Relaxed point defects in SbNa3Sr2O6 (Fddd)

Each is one defect in a periodic cell, named by the atoms that it adds and removes. Nearby atoms may have rearranged, and its site needn't be the most stable one. Unless it was free, the lattice is the bulk crystal's, which may come from another functional.

Sb in place of one Sr atom (Na18O36Sb7Sr11, charge +1), loosely relaxed in r2SCAN:
72
Lattice="0 9.8023 0 10.1716 4.9012 0 0 4.9012 -10.3833" pbc="T T T"
Sr 2.534 8.58 -9.458
Sr 5.936 13.483 -9.49
Sr 9.332 18.382 -9.464
Na 5.937 8.577 -9.398
Na 2.551 13.484 -9.405
Na 9.326 13.471 -9.401
O 6.214 15.979 -9.259
O 2.303 6.082 -9.22
O 5.67 10.984 -9.247
O 2.767 11.077 -9.232
O 9.564 11.071 -9.186
O 9.108 15.886 -9.234
O 0.846 4.112 -7.772
Sb 0.863 6.121 -7.773
Na 4.27 6.125 -7.813
O 0.854 8.129 -7.765
O 7.642 8.143 -7.786
O 4.231 9.015 -7.787
Na 0.849 11.031 -7.779
Sb 4.226 11.032 -7.79
Na 7.604 11.022 -7.794
O 4.232 13.051 -7.794
O 7.644 13.906 -7.798
Sb 7.646 15.925 -7.794
O 6.183 6.076 -6.37
O 5.686 11.079 -6.357
O 2.317 6.159 -6.323
O 2.776 10.99 -6.337
O 9.612 10.972 -6.257
O 9.095 15.962 -6.339
Na 5.94 13.479 -6.211
Na 2.548 8.555 -6.115
Sr 5.93 8.574 -6.103
Na 9.32 8.593 -6.122
Sr 2.544 13.492 -6.097
Sr 9.327 13.458 -6.098
Sr 7.602 6.111 -4.305
Na 4.183 6.168 -4.276
Na 0.834 11.018 -4.312
Sr 4.25 11.049 -4.298
Na 7.67 10.991 -4.279
Sb 0.861 6.127 -4.185
O 1.014 3.858 -4.032
O 0.649 8.499 -4.031
O 4.476 8.556 -4.045
O 7.378 8.606 -4.045
O 7.914 13.391 -4.018
O 3.936 13.576 -4.011
O 9.48 11.362 -2.704
O 2.46 11.517 -2.673
Sb 2.511 3.707 -2.589
O 2.404 5.792 -2.647
O 5.903 6.553 -2.61
Na 2.557 8.535 -2.606
Sb 5.927 8.58 -2.609
Na 9.288 8.61 -2.605
O 5.95 10.608 -2.603
Na 5.929 13.476 -2.597
Sb 9.346 13.474 -2.601
O 9.366 15.472 -2.649
O 1.08 3.738 -1.164
O 3.948 3.682 -1.181
O 0.601 8.515 -1.171
O 7.38 8.519 -1.17
O 4.476 8.639 -1.168
O 7.915 13.463 -1.187
Na 7.608 6.129 -0.995
Na 4.238 11.033 -0.988
Sr 0.84 1.228 -0.892
Na 0.845 6.13 -0.859
Sr 4.215 6.158 -0.903
Sr 7.665 10.994 -0.917

Sb in place of one Sr atom (Na18O36Sb7Sr11, charge +2, atomic moments summing to 0.9 μB), relaxed in r2SCAN:
72
Lattice="0 9.8023 0 10.1716 4.9012 0 0 4.9012 -10.3833" pbc="T T T"
Sr 2.515 8.594 -9.46
Sr 5.931 13.483 -9.503
Sr 9.351 18.369 -9.457
Na 5.937 8.58 -9.403
Na 2.557 13.484 -9.402
Na 9.304 13.475 -9.404
O 5.647 10.977 -9.263
O 6.217 15.987 -9.263
O 2.75 11.075 -9.23
O 9.116 15.887 -9.229
O 2.311 6.088 -9.103
O 9.551 11.074 -9.101
Na 4.334 6.164 -7.837
O 7.652 8.154 -7.785
O 4.215 9.004 -7.786
Na 0.845 11.024 -7.776
Sb 4.214 11.025 -7.794
Na 7.531 11.002 -7.833
O 4.227 13.047 -7.809
O 7.637 13.912 -7.808
Sb 7.65 15.935 -7.795
O 0.829 4.148 -7.7
Sb 0.846 6.129 -7.723
O 0.861 8.111 -7.703
O 6.188 6.076 -6.369
O 5.675 11.077 -6.368
O 2.763 10.993 -6.332
O 9.101 15.962 -6.333
Na 5.934 13.477 -6.225
Na 2.557 8.587 -6.07
Sr 5.934 8.578 -6.1
Na 9.307 8.569 -6.067
Sr 2.577 13.471 -6.103
Sr 9.287 13.486 -6.102
O 2.189 6.189 -6.04
O 9.677 10.969 -6.036
Na 0.852 11.023 -4.378
Sb 0.847 6.132 -4.288
Sr 7.61 6.111 -4.292
Na 4.21 6.178 -4.288
Sr 4.255 11.05 -4.292
Na 7.661 10.986 -4.284
O 0.986 3.963 -4.096
O 0.708 8.301 -4.098
O 4.485 8.562 -4.049
O 7.38 8.599 -4.047
O 7.935 13.373 -4.02
O 3.932 13.59 -4.023
O 2.377 5.845 -2.757
O 9.49 11.316 -2.753
O 2.417 11.558 -2.719
O 9.449 15.405 -2.72
Sb 2.504 3.738 -2.617
O 5.905 6.551 -2.603
Na 2.579 8.463 -2.629
Sb 5.931 8.58 -2.61
Na 9.287 8.694 -2.627
O 5.96 10.609 -2.603
Sb 9.366 13.422 -2.615
Na 5.932 13.479 -2.6
O 3.919 3.707 -1.195
O 1.072 3.756 -1.199
O 0.623 8.496 -1.195
O 7.39 8.51 -1.172
O 4.471 8.646 -1.173
O 7.949 13.45 -1.194
Na 7.592 6.119 -1.012
Na 4.266 11.041 -1.017
Sr 0.845 1.225 -0.908
Na 0.85 6.126 -0.884
Sr 4.197 6.17 -0.914
Sr 7.667 10.986 -0.912

Sr in place of one Na atom (Na35O72Sb12Sr25, charge +1), loosely relaxed in r2SCAN:
144
Lattice="-6.7811 -4.9012 10.3833 6.7811 -4.9012 10.3833 3.3905 9.8023 10.3833" pbc="T T T"
O 0.845 -0.791 2.611
Sb 0.851 1.226 2.608
Na -0.852 -1.224 4.246
Sr 2.54 -1.232 4.296
Sr 0.854 1.229 6.085
O 1.094 -1.261 6.379
O -2.78 -1.186 6.352
O 0.6 3.717 6.38
O 2.541 -3.258 7.788
O -4.237 -3.245 7.796
Na -0.867 -1.31 7.779
Sb 2.554 -1.25 7.793
Na 2.566 3.766 7.78
O 2.549 6.55 7.784
O 2.511 0.789 7.86
O -0.811 1.663 7.858
O -2.782 -1.254 9.226
O 4.001 -1.29 9.224
O 1.098 -1.207 9.262
O 0.6 3.658 9.26
Na -2.549 -3.686 9.422
Na 4.248 -3.705 9.405
Sr 0.846 -3.708 9.487
Sr 4.328 1.191 9.473
Sr 0.849 1.225 9.706
Sr 2.622 -1.337 11.32
Sr -4.237 -1.233 11.283
Sr -0.924 3.786 11.32
Sr 2.548 8.587 11.284
Na -0.876 -1.295 11.368
Na 5.966 -1.234 11.362
Na 2.57 3.743 11.367
O 2.301 -3.764 11.546
O -0.609 -3.65 11.542
O -1.045 1.207 11.491
O 2.742 1.242 11.493
O 5.681 1.174 11.543
O 2.3 6.1 11.546
O -4.481 -3.721 11.551
O 6.176 -3.623 11.557
O 0.835 -5.713 12.992
Na -2.547 -3.713 12.986
Sb 0.84 -3.695 12.981
Na 4.248 -3.74 13.006
O 0.852 -1.668 12.963
O -2.518 -0.782 12.953
O 4.244 -0.788 12.99
Sb -2.539 1.227 12.976
Sb 4.235 1.224 12.977
O 4.214 3.232 12.955
O 0.841 4.121 12.966
Sb 0.851 6.147 12.986
Na 4.236 6.158 12.981
Na 0.849 1.219 13.054
O -0.612 -3.722 14.414
O 6.181 -3.715 14.438
O -4.473 -3.631 14.433
O 2.299 -3.633 14.409
O 2.779 1.18 14.397
O -1.079 1.268 14.395
O 5.681 1.277 14.415
O 6.165 6.081 14.422
O 2.302 6.175 14.423
Na -0.858 -6.126 14.627
Na -4.215 -1.225 14.604
Na 2.534 -1.232 14.628
Na -0.848 3.684 14.63
Na 5.916 3.68 14.615
Sr 2.541 -6.127 14.684
Sr -0.845 -1.237 14.674
Sr 5.941 -1.218 14.68
Sr 2.536 3.686 14.674
Na -2.557 -3.666 16.54
Sr 0.849 -3.678 16.459
Na 4.255 -3.69 16.546
Sr -2.532 1.236 16.466
Na 0.837 1.228 16.55
Sr 4.231 1.23 16.466
Na 7.628 1.234 16.536
Sr 0.835 6.118 16.472
Na 4.234 6.117 16.526
O 1.09 -6.178 16.733
O -2.792 -6.067 16.745
O -2.304 -1.264 16.726
O 4.488 -1.286 16.742
O 0.606 -1.173 16.724
O 1.082 3.627 16.725
O 7.875 3.63 16.735
O -2.78 3.72 16.728
O 3.99 3.716 16.724
O 2.537 -4.109 18.148
O -0.841 -3.243 18.143
Na -0.83 -6.161 18.159
Sb 2.543 -6.13 18.168
Sb -0.847 -1.222 18.163
Na 2.531 -1.191 18.161
Sb 5.923 -1.2 18.177
O -0.851 0.793 18.175
O 5.93 0.807 18.17
O 2.536 1.65 18.162
Na -0.849 3.678 18.174
Sb 2.536 3.674 18.164
Na 5.933 3.674 18.165
O 2.541 5.699 18.163
O 1.092 -6.072 19.613
O 0.604 -1.279 19.606
O -2.302 -1.199 19.605
O 4.478 -1.163 19.608
O -2.782 3.632 19.608
O 3.989 3.624 19.599
O 1.087 3.718 19.602
O 7.878 3.725 19.604
Na 0.849 -3.674 19.775
Na -2.53 1.235 19.808
Na 4.225 1.25 19.79
Sr 0.848 -8.578 19.871
Sr 4.152 -3.644 19.858
Sr 0.844 1.227 19.87
Sr 7.628 1.257 19.873
Sr -0.85 -1.218 21.665
Na 2.512 -1.217 21.744
Na -0.852 3.677 21.732
Sr 2.536 3.665 21.664
Na 5.933 3.677 21.744
O 2.796 -3.625 21.925
O 2.296 1.173 21.93
O -0.612 1.27 21.927
O 6.173 1.315 21.932
O 0.86 -6.556 23.379
Na 0.848 -3.671 23.367
O 4.233 -1.663 23.37
O 0.835 -0.797 23.37
Sb 0.839 1.224 23.368
Na 4.217 1.288 23.385
O 0.842 3.244 23.367
O 7.638 3.263 23.377
O 2.797 -3.73 24.795
O 6.172 1.183 24.797
O 2.291 1.269 24.805
Sr 2.536 -1.228 25.062
Sr 0.848 1.216 26.854
Na 4.238 1.221 26.916
O 2.549 0.797 28.549
Sb 2.551 -1.226 28.552

Na in place of one Sr atom (Na37O72Sb12Sr23, charge -1), relaxed in r2SCAN:
144
Lattice="-6.7811 -4.9012 10.3833 6.7811 -4.9012 10.3833 3.3905 9.8023 10.3833" pbc="T T T"
O 0.845 -0.802 2.588
Sb 0.849 1.228 2.631
Na -0.812 -1.175 4.285
Sr 2.506 -1.161 4.333
Na 0.849 1.232 6.082
O 1.074 -1.277 6.34
O -2.791 -1.18 6.34
O 0.618 3.73 6.343
Na -0.808 -1.037 7.725
Na 2.503 3.49 7.721
O -4.24 -3.243 7.785
O 2.534 -3.221 7.783
Sb 2.511 -1.181 7.756
O 2.527 0.821 7.755
O -0.83 1.632 7.76
O 2.538 6.577 7.783
O -2.778 -1.262 9.216
O 3.979 -1.254 9.209
O 1.076 -1.162 9.229
O 0.621 3.613 9.231
Na 0.851 1.225 9.28
Na -2.536 -3.663 9.409
Na 4.226 -3.654 9.403
Sr 0.836 -3.651 9.464
Sr 4.227 1.217 9.472
Sr -4.234 -1.232 11.289
Na -0.841 -1.215 11.327
Sr 2.547 -1.219 11.269
Sr -0.842 3.664 11.271
Na 2.538 3.662 11.335
Sr 2.538 8.589 11.289
Na 5.939 -1.23 11.37
O -4.483 -3.719 11.543
O 2.297 -3.72 11.526
O -0.61 -3.629 11.531
O 6.18 -3.627 11.544
O 5.697 1.176 11.538
O 2.303 6.081 11.54
O -1.102 1.178 11.552
O 2.802 1.264 11.553
O 0.846 -5.699 12.97
Na -2.554 -3.674 12.981
Sb 0.847 -3.675 12.966
Na 4.249 -3.666 12.974
O 0.849 -1.653 12.969
O -2.548 -0.795 12.989
O 4.25 -0.809 12.99
Sb -2.55 1.224 12.985
Na 0.852 1.217 12.972
Sb 4.252 1.208 12.988
O 4.245 3.233 12.987
O 0.849 4.104 12.98
Sb 0.852 6.126 12.98
Na 4.238 6.167 12.982
O -0.601 -3.72 14.403
O 6.17 -3.729 14.414
O -4.474 -3.62 14.415
O 2.299 -3.634 14.4
O 2.787 1.173 14.422
O -1.093 1.271 14.425
O 5.7 1.255 14.425
O 6.167 6.096 14.421
O 2.302 6.169 14.419
Na -0.867 -6.119 14.625
Na 2.564 -1.236 14.612
Na -0.845 3.678 14.615
Na 5.934 3.679 14.624
Sr 2.544 -6.123 14.67
Na -4.282 -1.268 14.676
Sr 5.967 -1.291 14.718
Sr -0.85 -1.23 14.671
Sr 2.549 3.67 14.674
Na -2.648 -3.658 16.507
Sr 0.849 -3.676 16.465
Na 4.347 -3.693 16.513
Sr -2.558 1.215 16.48
Na 0.845 1.217 16.528
Sr 4.249 1.2 16.476
Na 7.622 1.214 16.541
Sr 0.857 6.137 16.477
Na 4.228 6.139 16.537
O 1.089 -6.169 16.73
O -2.775 -6.07 16.724
O -2.297 -1.271 16.726
O 4.47 -1.282 16.73
O 0.605 -1.184 16.733
O 1.087 3.624 16.728
O 7.862 3.644 16.73
O -2.79 3.727 16.729
O 3.997 3.707 16.731
Sb 5.964 -1.268 18.145
Na -0.861 -6.102 18.168
Sb 2.547 -6.121 18.166
O 2.549 -4.102 18.162
O -0.852 -3.251 18.161
Na 2.557 -1.253 18.166
Sb -0.853 -1.233 18.168
O -0.849 0.79 18.169
O 5.938 0.77 18.174
O 2.541 1.644 18.168
Na -0.851 3.679 18.17
Sb 2.542 3.663 18.168
Na 5.931 3.675 18.172
O 2.539 5.673 18.166
O 1.094 -6.078 19.604
O 0.604 -1.277 19.608
O -2.305 -1.188 19.603
O 4.496 -1.199 19.6
O -2.791 3.639 19.607
O 3.994 3.624 19.609
O 1.086 3.711 19.606
O 7.863 3.723 19.609
Na 0.846 -3.682 19.805
Na -2.556 1.217 19.793
Na 4.25 1.201 19.788
Sr 0.845 -8.57 19.879
Sr 4.249 -3.671 19.857
Sr 0.845 1.218 19.869
Sr 7.639 1.199 19.855
Sr -0.854 -1.229 21.669
Na 2.536 -1.229 21.736
Sr 2.535 3.678 21.665
Na 5.937 3.675 21.713
Na -0.854 3.686 21.751
O 2.781 -3.631 21.925
O 2.292 1.185 21.93
O -0.611 1.273 21.923
O 6.181 1.264 21.923
O 0.85 -6.545 23.357
Na 0.842 -3.719 23.373
O 4.237 -1.654 23.366
O 0.839 -0.782 23.367
Sb 0.834 1.241 23.371
Na 4.238 1.226 23.36
O 7.629 3.243 23.365
O 0.836 3.256 23.374
O 2.78 -3.718 24.806
O 6.177 1.18 24.802
O 2.299 1.274 24.802
Sr 2.535 -1.222 25.06
Na 4.229 1.232 26.923
Sr 0.832 1.25 26.858
Sb 2.535 -1.214 28.553
O 2.538 0.804 28.553
